Relaxed crystal structures

Ba2CdSi2O7 (P-421m), relaxed in r2SCAN:
{"group": "P-42_1m", "cell": {"a": 8.499, "c": 5.381}, "sites": [["Ba", "4e", 0.1654, 0.6654, 0.4904], ["Cd", "2a", 0, 0, 0], ["Si", "4e", 0.3669, 0.8669, 0.0548], ["O", "2c", 0, 0.5, 0.8577], ["O", "4e", 0.3588, 0.8588, 0.7575], ["O", "8f", 0.0757, 0.2076, 0.8009]]}

Cd2BeSi2O7 (P-421m), relaxed in r2SCAN:
{"group": "P-42_1m", "cell": {"a": 7.381, "c": 4.909}, "sites": [["Cd", "4e", 0.1634, 0.6634, 0.4845], ["Be", "2a", 0, 0, 0], ["Si", "4e", 0.3512, 0.8512, 0.0392], ["O", "2c", 0, 0.5, 0.8365], ["O", "4e", 0.3582, 0.8582, 0.7105], ["O", "8f", 0.0884, 0.1624, 0.8184]]}

GeSiO4 (P-421m), relaxed in r2SCAN:
{"group": "P-42_1m", "cell": {"a": 7.154, "c": 7.193}, "sites": [["Ge", "2a", 0, 0, 0], ["Ge", "2c", 0, 0.5, 0.4217], ["Si", "4e", 0.2889, 0.7889, 0.2442], ["O", "4e", 0.1309, 0.6309, 0.2694], ["O", "4e", 0.3571, 0.8571, 0.4472], ["O", "8f", 0.1997, 0.9652, 0.1335]]}

Cd2ZnSi2O7 (P-421m), relaxed in r2SCAN:
{"group": "P-42_1m", "cell": {"a": 7.771, "c": 4.915}, "sites": [["Cd", "4e", 0.1698, 0.6698, 0.5001], ["Zn", "2a", 0, 0, 0], ["Si", "4e", 0.3577, 0.8577, 0.0708], ["O", "2c", 0, 0.5, 0.811], ["O", "4e", 0.3569, 0.8569, 0.745], ["O", "8f", 0.0837, 0.1826, 0.7732]]}

Zn2BeSi2O7 (P-421m), relaxed in r2SCAN:
{"group": "P-42_1m", "cell": {"a": 7.309, "c": 4.705}, "sites": [["Zn", "4e", 0.1436, 0.6436, 0.4089], ["Be", "2a", 0, 0, 0], ["Si", "4e", 0.3514, 0.8514, 0.065], ["O", "2c", 0, 0.5, 0.7838], ["O", "4e", 0.37, 0.87, 0.7249], ["O", "8f", 0.1026, 0.1526, 0.8043]]}

Sr2CdSi2O7 (P-421m), relaxed in r2SCAN:
{"group": "P-42_1m", "cell": {"a": 8.277, "c": 5.19}, "sites": [["Sr", "4e", 0.1684, 0.6684, 0.4987], ["Cd", "2a", 0, 0, 0], ["Si", "4e", 0.3647, 0.8647, 0.0732], ["O", "2c", 0, 0.5, 0.829], ["O", "4e", 0.3572, 0.8572, 0.7654], ["O", "8f", 0.077, 0.2026, 0.7738]]}
